Relaxed structures from a DFT study of these cases:
- bis(ethylcyclopentadienyl)ruthenium adsorbed on a full inhibitor layer of (dimethylamino)trimethylsilane (bound by SiMe3(NMe2) + H* → SiC3H9* + C2H7N; 2.5 per nm²) on a disordered RuO2 layer on Ru(0001), with 3.8 OH per nm² (a model of ruthenium's native oxide)
- the reaction Ru(EtCp)2 → C14H17Ru* + H* (by C-H scission; Ru(EtCp)2 = bis(ethylcyclopentadienyl)ruthenium) at a full inhibitor layer of (dimethylamino)trimethylsilane (bound by SiMe3(NMe2) + H* → SiC3H9* + C2H7N; 2.5 per nm²) on a disordered RuO2 layer on Ru(0001), with 3.8 OH per nm² (a model of ruthenium's native oxide)
- the reaction O-H* + Ru(EtCp)2 → O-Ru(EtCp)* + EtCpH (Ru(EtCp)2 = bis(ethylcyclopentadienyl)ruthenium) at a full inhibitor layer of (dimethylamino)trimethylsilane (bound by SiMe3(NMe2) + H* → SiC3H9* + C2H7N; 2.5 per nm²) on a disordered RuO2 layer on Ru(0001), with 3.8 OH per nm² (a model of ruthenium's native oxide)
- the reaction O-[C3H9Si]* + Ru(EtCp)2 → O-Ru(EtCp)* + [C3H9Si]EtCp (Ru(EtCp)2 = bis(ethylcyclopentadienyl)ruthenium) at a full inhibitor layer of (dimethylamino)trimethylsilane (bound by SiMe3(NMe2) + H* → SiC3H9* + C2H7N; 2.5 per nm²) on a disordered RuO2 layer on Ru(0001), with 3.8 OH per nm² (a model of ruthenium's native oxide)
- bis(ethylcyclopentadienyl)ruthenium adsorbed on a full inhibitor layer of (dimethylamino)trimethylsilane (bound by SiMe3(NMe2) + H* → SiC3H9* + C2H7N; 2.5 per nm²), less one molecule per cell, on a disordered RuO2 layer on Ru(0001), with 3.8 OH per nm² (a model of ruthenium's native oxide)
- the reaction Ru(EtCp)2 → C14H17Ru* + H* (by C-H scission, on the surface's metal atoms; Ru(EtCp)2 = bis(ethylcyclopentadienyl)ruthenium) at a full inhibitor layer of (dimethylamino)trimethylsilane (bound by SiMe3(NMe2) + H* → SiC3H9* + C2H7N; 2.5 per nm²), less one molecule per cell, on a disordered RuO2 layer on Ru(0001), with 3.8 OH per nm² (a model of ruthenium's native oxide)
- the reaction O-H* + Ru(EtCp)2 → O-Ru(EtCp)* + EtCpH (Ru(EtCp)2 = bis(ethylcyclopentadienyl)ruthenium) at a full inhibitor layer of (dimethylamino)trimethylsilane (bound by SiMe3(NMe2) + H* → SiC3H9* + C2H7N; 2.5 per nm²), less one molecule per cell, on a disordered RuO2 layer on Ru(0001), with 3.8 OH per nm² (a model of ruthenium's native oxide)
- the reaction O-[C3H9Si]* + Ru(EtCp)2 → O-Ru(EtCp)* + [C3H9Si]EtCp (Ru(EtCp)2 = bis(ethylcyclopentadienyl)ruthenium) at a full inhibitor layer of (dimethylamino)trimethylsilane (bound by SiMe3(NMe2) + H* → SiC3H9* + C2H7N; 2.5 per nm²), less one molecule per cell, on a disordered RuO2 layer on Ru(0001), with 3.8 OH per nm² (a model of ruthenium's native oxide)

They can include metastable forms and reference structures, such as a clean host or a free molecule. Learned potentials proposed many of the starting structures, and made any amorphous part.

A slab (C26H56O35Ru92Si4, net moment 3.7 μB), relaxed in r2SCAN+rVV10 with the first 25 atoms held:
213
Lattice="13.485 0 0 -6.7425 11.6784 0 0 0 32.5" pbc="T T F"
Ru 1.348 0.779 6
Ru 4.045 0.779 6
Ru 6.742 0.779 6
Ru 9.439 0.779 6
Ru 12.136 0.779 6
Ru 0 3.114 6
Ru 2.697 3.114 6
Ru 5.394 3.114 6
Ru 8.091 3.114 6
Ru 10.788 3.114 6
Ru -1.349 5.45 6
Ru 1.348 5.45 6
Ru 4.045 5.45 6
Ru 6.742 5.45 6
Ru 9.439 5.45 6
Ru -2.697 7.786 6
Ru 0 7.786 6
Ru 2.697 7.786 6
Ru 5.394 7.786 6
Ru 8.091 7.786 6
Ru -4.046 10.121 6
Ru -1.349 10.121 6
Ru 1.348 10.121 6
Ru 4.045 10.121 6
Ru 6.742 10.121 6
Ru 5.387 1.562 8.032
Ru 1.339 3.898 8.027
Ru 4.035 3.903 8.045
Ru 9.43 3.879 8.014
Ru -2.68 6.226 8.019
Ru -0.015 6.244 8.031
Ru -4.043 8.544 8.034
Ru -1.344 8.57 8.047
Ru 1.356 8.568 8.036
Ru 6.742 8.56 8.019
Ru -5.375 10.917 8.04
Ru -2.7 10.889 8.039
Ru 0.004 1.538 8.063
Ru 8.097 1.546 8.067
Ru 10.782 1.544 8.074
Ru 2.669 1.567 8.074
Ru -1.358 3.894 8.055
Ru 6.742 3.881 8.063
Ru 2.732 6.237 8.056
Ru 5.41 6.207 8.076
Ru 8.072 6.237 8.052
Ru 4.073 8.588 8.069
Ru 0.002 10.894 8.059
Ru 2.714 10.889 8.102
Ru 5.394 10.912 8.07
Ru 9.439 5.422 10.027
Ru 1.349 5.526 10.031
Ru 6.681 0.754 10.116
Ru 4.035 0.874 10.106
Ru 5.379 3.091 10.112
Ru 8.093 3.057 10.114
Ru 10.744 3.094 10.057
Ru -0.03 3.186 10.074
Ru 2.609 3.172 10.142
Ru 6.774 5.36 10.148
Ru -2.687 7.74 10.081
Ru -0.01 7.797 10.108
Ru 2.775 7.789 10.108
Ru 8.167 7.781 10.118
Ru -3.999 10.067 10.097
Ru 6.826 10.257 10.071
Ru 1.306 0.832 10.209
Ru 12.163 0.81 10.182
Ru 9.431 0.853 10.2
Ru -1.3 5.442 10.158
Ru 4.102 5.452 10.164
Ru 5.426 7.689 10.151
Ru 1.253 10.029 10.152
Ru -1.299 10.119 10.151
Ru 4.257 10.047 10.28
O 2.618 10.772 11.385
O -0.579 4.278 11.751
O -2.691 9.895 11.784
O 8.858 2.183 11.94
O 9.507 5.103 11.939
O 6.564 0.577 12.047
O 3.986 1.304 11.982
O 1.203 6.088 12.007
O 2.245 3.465 12.114
O 5.691 7.364 12.059
O 8.468 7.665 12.112
O 2.994 7.941 12.084
O 11.874 1.08 12.205
Ru 6.821 8.911 12.243
O 5.072 9.929 12.215
O 1.28 0.988 12.25
O 6.879 4.814 12.284
Ru -3.924 11.49 12.323
Ru 4.114 3.249 12.384
Ru 6.504 11.34 12.397
Ru 6.837 2.474 12.485
O 4.156 5.274 12.46
Ru -2.983 8.058 12.618
Ru -2.151 5.514 12.687
Ru -0.252 7.503 12.651
Ru 1.714 9.388 12.676
Ru -0.791 10.453 12.8
O -5.401 10.246 12.914
Ru 0.844 4.553 13.151
Ru 8.265 5.882 13.226
O 11.011 3.68 13.278
Ru 2.661 6.453 13.285
Ru 5.807 6 13.499
O 5.347 2.775 13.593
O -1.41 8.706 13.578
Ru 9.325 2.801 13.749
Ru 12.048 2.083 13.816
O -0.549 5.847 13.762
O -3.384 6.553 13.8
O 1.299 7.846 13.817
O 0.776 10.568 13.814
O -2.463 11.221 13.824
O 0.113 2.992 13.977
H 7.759 0.774 14.111
O 7.675 1.744 14.231
O 8.463 4.306 14.291
O 7.156 7.08 14.302
H 4.009 9.721 14.324
O 12.828 0.275 14.399
O 4.289 7.013 14.421
O 2.116 4.987 14.7
O 10.532 1.977 14.914
H 1.733 0.562 15.139
O 5.87 4.86 15.061
H 3.109 11.075 15.068
C 3.87 10.31 15.237
H 4.225 6.689 15.331
H 2.953 1.816 15.388
H 6.859 8.974 15.387
H -3.885 9.076 15.49
Si -2.717 11.281 15.473
C 2.632 0.819 15.708
Si 5.51 11.076 15.702
H 5.878 1.178 15.758
H -0.936 5.074 15.957
H 3.509 9.643 16.023
H -0.321 11.194 15.999
H -2.234 8.938 16.096
C -3.126 9.57 16.106
C 6.768 9.777 16.12
C 5.611 0.22 16.207
H -5.738 10.241 16.239
Si 1.552 5.175 16.281
H 0.79 7.514 16.25
H -0.28 3.497 16.45
H 8.921 5.092 16.489
H 8.324 6.756 16.472
H 2.529 7.505 16.511
C -0.19 4.577 16.577
Si 6.407 5.14 16.601
H 2.348 0.88 16.763
C 1.602 6.981 16.751
H 3.662 4.044 16.882
C 8.154 5.759 16.881
H 5.428 7.408 16.9
H 11.396 1.317 17.07
H 6.506 9.32 17.08
H -3.514 9.598 17.129
C 12.162 0.548 17.166
H 7.087 2.846 17.165
H 1.257 9.947 17.161
H 5.562 0.349 17.29
H -0.353 1.034 17.31
H 5.339 2.979 17.304
C 2.676 4.124 17.335
H 8.451 0.903 17.442
H 2.267 3.116 17.416
C 5.325 6.45 17.417
C 6.276 3.502 17.49
H 4.267 6.193 17.476
H -0.418 4.803 17.625
H 1.446 7.057 17.831
H 8.284 5.817 17.968
C 1.785 10.414 17.978
C 8.774 0.135 18.13
H 5.201 11.641 18.063
H 9.518 2.938 18.228
H 2.792 4.522 18.346
H 5.671 6.613 18.443
H 6.377 3.654 18.569
H -0.429 8.147 18.801
H -1.893 10.566 18.91
H -2.168 8.176 19.084
C 2.378 9.74 19.088
C 9.514 0.34 19.34
C 9.4 2.871 19.312
H 2.376 8.675 19.262
H 5.482 1.434 19.537
H 8.33 2.861 19.528
C -1.211 7.872 19.512
H 11.142 1.655 19.623
H -1.228 6.785 19.605
H 9.833 3.774 19.745
C -1.34 10.885 19.78
Ru 0.835 11.098 19.816
C 10.073 1.625 19.866
C 2.977 10.728 19.928
C 5.738 0.556 20.111
C -0.806 10.019 20.787
C -0.966 8.533 20.863
H 3.508 10.541 20.85
H 10.009 1.615 20.958
C 6.48 0.535 21.332
H -0.073 8.11 21.333
H -1.801 8.303 21.537
C -0.139 10.851 21.745
H 6.875 1.396 21.849
H 0.368 10.499 22.631

A slab (C26H56O35Ru92Si4, net moment 2.4 μB), relaxed in r2SCAN+rVV10 with the first 25 atoms held:
213
Lattice="13.485 0 0 -6.7425 11.6784 0 0 0 32.5" pbc="T T F"
Ru 1.348 0.779 6
Ru 4.045 0.779 6
Ru 6.742 0.779 6
Ru 9.439 0.779 6
Ru 12.136 0.779 6
Ru 0 3.114 6
Ru 2.697 3.114 6
Ru 5.394 3.114 6
Ru 8.091 3.114 6
Ru 10.788 3.114 6
Ru -1.349 5.45 6
Ru 1.348 5.45 6
Ru 4.045 5.45 6
Ru 6.742 5.45 6
Ru 9.439 5.45 6
Ru -2.697 7.786 6
Ru 0 7.786 6
Ru 2.697 7.786 6
Ru 5.394 7.786 6
Ru 8.091 7.786 6
Ru -4.046 10.121 6
Ru -1.349 10.121 6
Ru 1.348 10.121 6
Ru 4.045 10.121 6
Ru 6.742 10.121 6
Ru 5.385 1.562 8.032
Ru 1.339 3.899 8.027
Ru 4.034 3.902 8.046
Ru 9.431 3.878 8.015
Ru -2.679 6.226 8.021
Ru -0.015 6.244 8.031
Ru -4.043 8.543 8.035
Ru -1.346 8.569 8.047
Ru 1.356 8.569 8.035
Ru 6.743 8.56 8.019
Ru -5.375 10.917 8.039
Ru -2.701 10.889 8.038
Ru 0.005 1.537 8.064
Ru 8.097 1.547 8.066
Ru 10.782 1.545 8.074
Ru 2.667 1.567 8.076
Ru -1.359 3.894 8.055
Ru 6.742 3.881 8.062
Ru 2.731 6.237 8.056
Ru 5.409 6.207 8.076
Ru 8.071 6.236 8.052
Ru 4.072 8.588 8.069
Ru 0.002 10.894 8.057
Ru 2.714 10.889 8.102
Ru 5.394 10.913 8.07
Ru 9.437 5.421 10.027
Ru 1.349 5.525 10.031
Ru 6.679 0.755 10.113
Ru 4.034 0.874 10.105
Ru 5.375 3.092 10.113
Ru 8.095 3.058 10.114
Ru 10.744 3.095 10.057
Ru -0.028 3.185 10.072
Ru 2.608 3.173 10.146
Ru 6.772 5.359 10.147
Ru -2.686 7.738 10.086
Ru 5.426 7.69 10.149
Ru -0.008 7.798 10.105
Ru 2.773 7.789 10.107
Ru 8.165 7.781 10.119
Ru 1.252 10.03 10.149
Ru -3.999 10.064 10.099
Ru -1.3 10.123 10.149
Ru 6.826 10.258 10.071
Ru 1.304 0.833 10.215
Ru 12.161 0.81 10.182
Ru 9.43 0.853 10.198
Ru -1.298 5.439 10.159
Ru 4.1 5.452 10.163
Ru 4.256 10.048 10.277
O 2.618 10.773 11.381
O -0.565 4.263 11.752
O -2.706 9.897 11.782
O 8.849 2.178 11.94
O 9.493 5.101 11.938
O 6.559 0.581 12.042
O 3.983 1.302 11.983
O 1.206 6.084 12.008
O 2.242 3.468 12.125
O 5.689 7.369 12.06
O 8.453 7.661 12.116
O 2.997 7.941 12.082
O 11.868 1.08 12.208
Ru 6.817 8.916 12.244
O 5.072 9.935 12.214
O 1.278 0.997 12.257
O 6.873 4.813 12.282
Ru -3.926 11.494 12.329
Ru 4.111 3.249 12.386
Ru 6.505 11.345 12.397
Ru 6.832 2.471 12.489
O 4.151 5.276 12.463
Ru -0.249 7.504 12.636
Ru -3 8.062 12.62
Ru -2.161 5.505 12.682
Ru 1.713 9.391 12.669
Ru -0.797 10.454 12.788
O -5.403 10.247 12.917
Ru 0.841 4.556 13.162
Ru 8.256 5.877 13.23
O 11.004 3.67 13.254
Ru 2.657 6.46 13.287
Ru 5.801 6.003 13.494
O 5.34 2.762 13.595
O -1.412 8.703 13.559
Ru 9.321 2.796 13.749
O -0.558 5.855 13.744
Ru 12.052 2.085 13.816
O -3.387 6.546 13.795
O 1.294 7.849 13.812
O 0.773 10.577 13.796
O -2.46 11.218 13.828
O 0.1 3.014 14.018
H 7.756 0.767 14.106
O 7.669 1.736 14.239
O 8.458 4.301 14.292
O 7.158 7.065 14.318
H 3.955 9.816 14.26
O 12.833 0.278 14.403
O 4.289 7.022 14.422
O 2.086 5.039 14.729
O 10.54 1.996 14.918
O 5.835 4.838 15.027
H 3.07 11.133 15.089
C 3.828 10.355 15.207
H 1.809 0.586 15.263
H 4.226 6.684 15.327
H -4.047 9.032 15.347
H 6.795 8.949 15.368
H 3.115 1.743 15.543
Si -2.71 11.141 15.478
Si 5.484 11.079 15.693
C 2.735 0.756 15.824
H 6.048 0.812 15.82
H -2.405 8.729 15.923
H -0.995 5.455 16.014
C -3.247 9.423 15.984
H 3.472 9.644 15.955
H -0.343 10.771 16.045
C 6.703 9.745 16.109
C -1.074 11.559 16.246
Si 1.5 5.281 16.297
H 0.9 7.669 16.309
H -5.797 10.189 16.254
H -0.496 3.79 16.379
H 8.288 6.587 16.488
H 2.644 7.541 16.468
C -0.291 4.844 16.579
H 8.833 4.908 16.581
Si 6.324 5.039 16.592
C 1.701 7.082 16.766
H 2.479 0.782 16.887
C 8.075 5.611 16.926
H 11.397 1.321 17.046
H 6.944 2.722 17.036
H 5.197 2.856 17.042
H 5.408 7.319 16.976
H -3.626 9.411 17.01
H 3.515 4.038 17.077
H 6.413 9.283 17.057
C 12.149 0.544 17.158
H 8.167 1.037 17.225
H 5.61 0.007 17.328
H -0.361 1.02 17.306
H 2.031 3.129 17.335
C 6.114 3.352 17.361
C 2.476 4.126 17.386
C 5.261 6.341 17.442
H 4.195 6.118 17.468
H 10.443 3.25 17.61
H -0.477 5.011 17.647
H 1.752 10.073 17.57
H 1.616 7.172 17.853
H 8.173 5.706 18.014
C 8.66 0.572 18.065
H 5.165 11.658 18.063
C 2.096 10.845 18.243
H 2.454 4.449 18.43
H 6.126 3.39 18.454
H 5.59 6.44 18.482
C 10.507 3.379 18.693
H 10.54 4.452 18.894
H 11.447 2.935 19.024
H 8.389 3.195 19.03
H -1.55 10.198 19.133
H 5.101 1.214 19.231
C 9.235 1.254 19.186
C 9.31 2.735 19.395
C 2.795 10.642 19.474
H -0.865 7.946 19.625
H 0.852 8.333 19.681
H 3.085 9.69 19.893
C -1.142 10.816 19.919
Ru 0.892 11.612 19.891
C 5.549 0.566 19.968
C 9.78 0.25 20.052
C 0.009 7.984 20.279
H 9.36 2.936 20.469
H 0.213 6.966 20.614
H 10.283 0.44 20.99
C -0.446 10.344 21.078
C 6.215 0.988 21.159
H 6.355 2.01 21.48
C -0.214 8.916 21.464
C -0.067 11.496 21.84
H -1.075 8.567 22.047
H 0.648 8.874 22.137
H 0.482 11.476 22.77

A slab (C26H56O35Ru92Si4, net moment 3.4 μB), relaxed in r2SCAN+rVV10 with the first 25 atoms held:
213
Lattice="13.485 0 0 -6.7425 11.6784 0 0 0 32.5" pbc="T T F"
Ru 1.348 0.779 6
Ru 4.045 0.779 6
Ru 6.742 0.779 6
Ru 9.439 0.779 6
Ru 12.136 0.779 6
Ru 0 3.114 6
Ru 2.697 3.114 6
Ru 5.394 3.114 6
Ru 8.091 3.114 6
Ru 10.788 3.114 6
Ru -1.349 5.45 6
Ru 1.348 5.45 6
Ru 4.045 5.45 6
Ru 6.742 5.45 6
Ru 9.439 5.45 6
Ru -2.697 7.786 6
Ru 0 7.786 6
Ru 2.697 7.786 6
Ru 5.394 7.786 6
Ru 8.091 7.786 6
Ru -4.046 10.121 6
Ru -1.349 10.121 6
Ru 1.348 10.121 6
Ru 4.045 10.121 6
Ru 6.742 10.121 6
Ru 5.387 1.562 8.029
Ru -1.355 3.895 8.048
Ru 1.342 3.897 8.033
Ru 9.42 3.878 8.019
Ru -2.675 6.227 8.02
Ru -0.018 6.24 8.03
Ru 8.079 6.247 8.04
Ru -4.046 8.544 8.042
Ru -1.355 8.568 8.04
Ru 1.352 8.571 8.035
Ru 6.746 8.557 8.026
Ru -5.375 10.92 8.036
Ru -2.708 10.897 8.036
Ru 0.011 1.536 8.068
Ru 8.094 1.549 8.067
Ru 10.791 1.539 8.056
Ru 2.67 1.571 8.079
Ru 4.038 3.9 8.068
Ru 6.743 3.875 8.061
Ru 2.727 6.241 8.055
Ru 5.395 6.224 8.069
Ru 4.076 8.591 8.077
Ru -0.003 10.896 8.058
Ru 2.704 10.876 8.09
Ru 5.391 10.919 8.07
Ru 9.434 5.429 10.012
Ru 1.342 5.528 10.027
Ru 6.678 0.752 10.109
Ru 4.041 0.883 10.116
Ru 5.401 3.09 10.118
Ru 10.703 3.058 10.057
Ru -0.04 3.179 10.073
Ru 6.76 5.411 10.094
Ru -2.7 7.726 10.085
Ru -0.02 7.799 10.094
Ru 2.766 7.795 10.113
Ru 8.156 7.78 10.146
Ru 1.242 10.033 10.146
Ru -3.987 10.061 10.102
Ru -1.308 10.127 10.131
Ru 6.819 10.251 10.051
Ru 1.312 0.831 10.24
Ru 9.452 0.838 10.172
Ru 12.178 0.821 10.179
Ru 8.066 3.045 10.154
Ru 2.606 3.18 10.163
Ru -1.307 5.439 10.175
Ru 4.09 5.467 10.164
Ru 5.409 7.707 10.179
Ru 4.239 10.073 10.275
O 2.589 10.768 11.395
O 9.497 2.325 11.696
O -0.599 4.229 11.77
O -2.778 9.828 11.81
O 9.466 5.027 11.894
O 6.52 0.562 12.031
O 3.998 1.322 11.997
O 1.184 6.08 11.993
O 2.259 3.483 12.118
O 6.738 5.157 12.085
O 5.589 7.48 12.142
O 2.973 7.928 12.098
O 11.957 1.145 12.206
O 8.395 7.63 12.218
Ru 6.79 8.964 12.234
O 5.078 10.017 12.2
O 1.323 1.037 12.272
Ru -3.899 11.505 12.33
Ru 4.139 3.251 12.409
O 4.138 5.295 12.44
Ru 6.544 11.4 12.376
Ru -0.289 7.487 12.626
Ru -3.042 7.979 12.631
Ru -2.173 5.441 12.655
Ru 1.679 9.352 12.656
Ru -0.854 10.379 12.731
Ru 6.948 2.324 12.781
O -5.386 10.265 12.902
Ru 0.834 4.552 13.163
Ru 8.216 5.791 13.155
Ru 2.615 6.447 13.296
Ru 5.716 6.055 13.485
Ru 9.443 2.592 13.644
O 5.392 2.74 13.631
O 11.028 3.781 13.583
O -1.459 8.652 13.573
O 8.039 3.854 13.715
O -0.585 5.834 13.713
O -3.44 6.412 13.772
O 1.25 7.827 13.827
O 0.705 10.522 13.773
O -2.409 11.231 13.829
Ru 12.066 2.098 13.871
H 7.874 0.368 14.039
O 0.143 2.999 14.024
H 3.499 10.687 13.981
O 7.903 1.355 14.209
O 12.814 0.257 14.397
O 4.214 7.006 14.489
O 2.078 5.03 14.738
O 7.266 6.726 14.676
H 7.408 7.685 14.692
H 5.953 8.883 14.736
H -4.219 9.065 14.829
O 10.556 1.812 14.932
O 5.604 4.815 14.986
C 3.561 10.549 15.069
H 1.779 0.442 15.269
H 4.135 6.517 15.323
H 3.385 9.49 15.284
Si -2.776 10.961 15.433
H 3.095 1.585 15.536
H 7.363 9.66 15.539
H 2.782 11.148 15.539
C 6.294 9.457 15.608
Si 5.303 11.031 15.568
H -2.769 8.476 15.652
C -3.524 9.263 15.656
C 2.712 0.601 15.822
H 8.774 4.707 16.042
H -0.225 7.047 15.998
H -1.033 5.477 16.081
H -0.522 10.269 16.126
H 6.081 0.348 16.186
H 8.196 3.041 16.274
Si 1.459 5.226 16.299
C -1.189 11.093 16.397
H 0.689 2.887 16.472
Si 6.292 4.638 16.476
C -0.196 6.061 16.466
H 6.099 8.838 16.485
H 5.163 2.451 16.617
C 8.075 4.078 16.596
H -4.086 9.189 16.591
H 2.746 7.299 16.815
H 2.458 0.64 16.885
C 1.323 3.541 17.074
C 12.129 0.263 17.189
H 11.47 1.133 17.192
H 2.287 3.049 17.193
C 2.661 6.295 17.243
H 5.41 6.905 17.186
C 5.272 3.299 17.297
H 3.653 5.853 17.323
H 9.343 6.925 17.292
H -0.338 0.602 17.398
H -0.348 6.187 17.544
C 6.197 6.219 17.5
H 7.141 6.764 17.456
H -1.374 11.038 17.473
H 4.272 3.643 17.564
H 8.35 4.133 17.655
H -1.812 8.184 17.812
H -5.702 10.269 17.939
H 5.081 11.283 18.007
H 0.864 3.641 18.062
H 5.761 2.945 18.209
H 2.286 6.415 18.264
C -3.67 7.016 18.258
H 6.013 5.968 18.549
C -2.423 7.661 18.532
H -3.38 11.333 18.827
H 0.064 9.037 18.945
C -5.32 10.215 18.947
H 5.968 8.603 18.966
C -4.095 10.78 19.416
C 9.336 6.526 19.506
Ru -4.026 8.603 19.697
C -2.119 7.523 19.927
H -0.967 10.061 19.945
C 6.155 8.933 19.992
C -0.252 9.236 19.971
C 7.504 9.577 20.044
H 5.401 9.701 20.212
C -3.199 6.794 20.535
H 0.627 9.561 20.53
H -0.146 7.184 20.611
C -0.878 8.003 20.612
H 6.732 6.996 20.749
H 4.99 7.315 20.831
C -3.983 10.484 20.808
C 5.979 7.761 20.947
C -5.142 9.739 21.193
H -3.173 10.776 21.458
H -3.273 6.525 21.577
H -1.108 8.2 21.663
H 6.08 8.076 21.988
H -5.35 9.369 22.184

A slab (C26H56O35Ru92Si4, net moment 1.6 μB), relaxed in r2SCAN+rVV10 with the first 25 atoms held:
213
Lattice="13.485 0 0 -6.7425 11.6784 0 0 0 32.5" pbc="T T F"
Ru 1.348 0.779 6
Ru 4.045 0.779 6
Ru 6.742 0.779 6
Ru 9.439 0.779 6
Ru 12.136 0.779 6
Ru 0 3.114 6
Ru 2.697 3.114 6
Ru 5.394 3.114 6
Ru 8.091 3.114 6
Ru 10.788 3.114 6
Ru -1.349 5.45 6
Ru 1.348 5.45 6
Ru 4.045 5.45 6
Ru 6.742 5.45 6
Ru 9.439 5.45 6
Ru -2.697 7.786 6
Ru 0 7.786 6
Ru 2.697 7.786 6
Ru 5.394 7.786 6
Ru 8.091 7.786 6
Ru -4.046 10.121 6
Ru -1.349 10.121 6
Ru 1.348 10.121 6
Ru 4.045 10.121 6
Ru 6.742 10.121 6
Ru 5.386 1.562 8.028
Ru -1.356 3.895 8.049
Ru 1.342 3.897 8.034
Ru 9.42 3.877 8.019
Ru -2.675 6.226 8.021
Ru -0.018 6.239 8.03
Ru 8.08 6.247 8.039
Ru -4.046 8.544 8.043
Ru -1.355 8.568 8.04
Ru 1.352 8.571 8.034
Ru 6.746 8.557 8.026
Ru -5.375 10.92 8.035
Ru -2.709 10.897 8.036
Ru 0.011 1.537 8.069
Ru 8.094 1.55 8.066
Ru 10.792 1.539 8.056
Ru 2.67 1.573 8.08
Ru 4.037 3.899 8.067
Ru 6.744 3.875 8.06
Ru 2.726 6.24 8.055
Ru 5.395 6.224 8.068
Ru 4.076 8.591 8.076
Ru -0.004 10.896 8.058
Ru 2.704 10.876 8.089
Ru 5.391 10.92 8.07
Ru 9.436 5.428 10.013
Ru 1.341 5.529 10.029
Ru 6.819 10.251 10.05
Ru 6.678 0.751 10.107
Ru 4.04 0.882 10.115
Ru 5.403 3.088 10.115
Ru 10.703 3.059 10.058
Ru -0.04 3.182 10.075
Ru 6.76 5.411 10.091
Ru -2.7 7.725 10.086
Ru -0.021 7.799 10.094
Ru 2.766 7.796 10.11
Ru 8.155 7.78 10.146
Ru 1.242 10.033 10.144
Ru -3.985 10.061 10.103
Ru -1.308 10.128 10.129
Ru 1.313 0.831 10.239
Ru 9.453 0.838 10.172
Ru 12.179 0.822 10.182
Ru 8.063 3.044 10.156
Ru 2.603 3.178 10.169
Ru -1.309 5.438 10.177
Ru 4.09 5.467 10.163
Ru 5.408 7.706 10.178
Ru 4.24 10.074 10.274
O 2.588 10.771 11.393
O 9.499 2.322 11.7
O -0.588 4.23 11.781
O -2.791 9.825 11.816
O 9.476 5.028 11.895
O 6.516 0.552 12.027
O 3.997 1.319 11.997
O 1.18 6.085 11.996
O 2.25 3.486 12.122
O 6.742 5.155 12.079
O 5.585 7.48 12.143
O 2.971 7.939 12.092
O 11.962 1.149 12.212
O 8.392 7.628 12.217
Ru 6.787 8.964 12.231
O 5.075 10.016 12.2
O 1.322 1.035 12.271
Ru -3.901 11.505 12.337
Ru 4.129 3.256 12.396
O 4.135 5.299 12.43
Ru 6.541 11.399 12.378
Ru -0.294 7.491 12.627
Ru -3.047 7.976 12.632
Ru -2.166 5.443 12.665
Ru 1.673 9.362 12.656
Ru -0.866 10.376 12.733
Ru 6.96 2.317 12.763
O -5.393 10.265 12.901
Ru 0.837 4.56 13.177
Ru 8.218 5.789 13.153
Ru 2.616 6.457 13.291
Ru 5.718 6.048 13.475
Ru 9.455 2.594 13.646
O 5.402 2.742 13.595
O 11.041 3.776 13.583
O -1.468 8.65 13.579
O 8.043 3.848 13.707
O -0.58 5.846 13.731
O -3.442 6.41 13.776
O 1.246 7.835 13.82
O 0.69 10.523 13.775
O -2.42 11.223 13.843
Ru 12.083 2.096 13.881
H 3.411 10.954 13.93
H 7.875 0.369 14.038
O 0.159 2.999 14.041
O 7.908 1.356 14.199
O 12.82 0.241 14.406
O 4.224 6.992 14.488
O 7.256 6.732 14.671
H 7.401 7.69 14.666
H 5.974 8.902 14.709
O 2.078 5.073 14.751
H -4.416 9.151 14.771
O 10.567 1.813 14.935
O 5.627 4.78 14.948
H 3.41 9.488 14.942
C 3.516 10.579 14.953
H 4.15 6.501 15.321
H 1.801 0.459 15.391
Si -2.805 10.888 15.433
H -2.993 8.401 15.525
Si 5.242 11.026 15.542
H 3.175 1.551 15.576
C -3.681 9.245 15.578
H 2.718 11.01 15.56
C 6.164 9.416 15.66
H 7.233 9.542 15.819
C 2.767 0.588 15.893
H 8.807 5.04 15.97
H 6.164 2.064 16.13
H -0.811 4.469 16.09
H -0.822 6.229 16.102
H -0.67 9.899 16.105
H 8.54 3.309 16.239
H 1.708 7.844 16.238
Si 1.515 5.372 16.32
H -0.575 11.656 16.252
Si 6.354 4.458 16.395
H 5.755 8.768 16.439
C -1.223 10.794 16.407
C 8.223 4.313 16.533
C -0.337 5.351 16.527
H -4.214 9.177 16.532
H 4.682 2.627 16.899
C 5.763 2.753 16.877
C 2.098 7.059 16.891
H 2.58 0.64 16.969
H 1.862 3.048 17.047
H 3.178 7.192 16.977
C 12.025 0.252 17.17
H 11.358 1.114 17.173
H 6.207 6.75 17.322
H 9 6.995 17.256
H 13.038 0.601 17.391
C 2.215 4.023 17.389
H 3.304 4.012 17.38
H -1.437 10.714 17.477
H 8.48 4.433 17.591
H -0.54 5.335 17.604
C 5.828 5.772 17.631
H -2.014 8.035 17.665
H 4.745 5.842 17.758
H 6.169 2.465 17.851
H 1.683 7.22 17.892
H -5.663 10.42 17.99
H 4.978 11.26 17.979
C -3.944 7.016 18.189
H 1.885 4.156 18.424
C -2.632 7.548 18.406
H 6.263 5.556 18.612
H -0.109 8.88 18.78
H 5.95 8.726 18.902
C -5.298 10.293 18.998
H -3.306 11.32 18.961
C 9.095 6.525 19.449
C -4.055 10.772 19.512
Ru -4.106 8.577 19.677
C -2.268 7.349 19.779
C -0.323 8.976 19.846
C 6.109 9.038 19.939
H -0.993 9.829 19.974
C 7.48 9.629 20.05
H 5.376 9.832 20.136
H -0.268 6.865 20.268
C -3.368 6.692 20.428
C -0.958 7.708 20.406
H 0.618 9.196 20.353
H 6.586 7.078 20.705
H 4.854 7.451 20.704
C 5.849 7.865 20.874
C -3.978 10.398 20.887
C -5.177 9.691 21.217
H -3.406 6.4 21.467
H -1.102 7.807 21.486
H -3.165 10.618 21.562
H 5.907 8.17 21.921
H 8.069 9.278 22.185
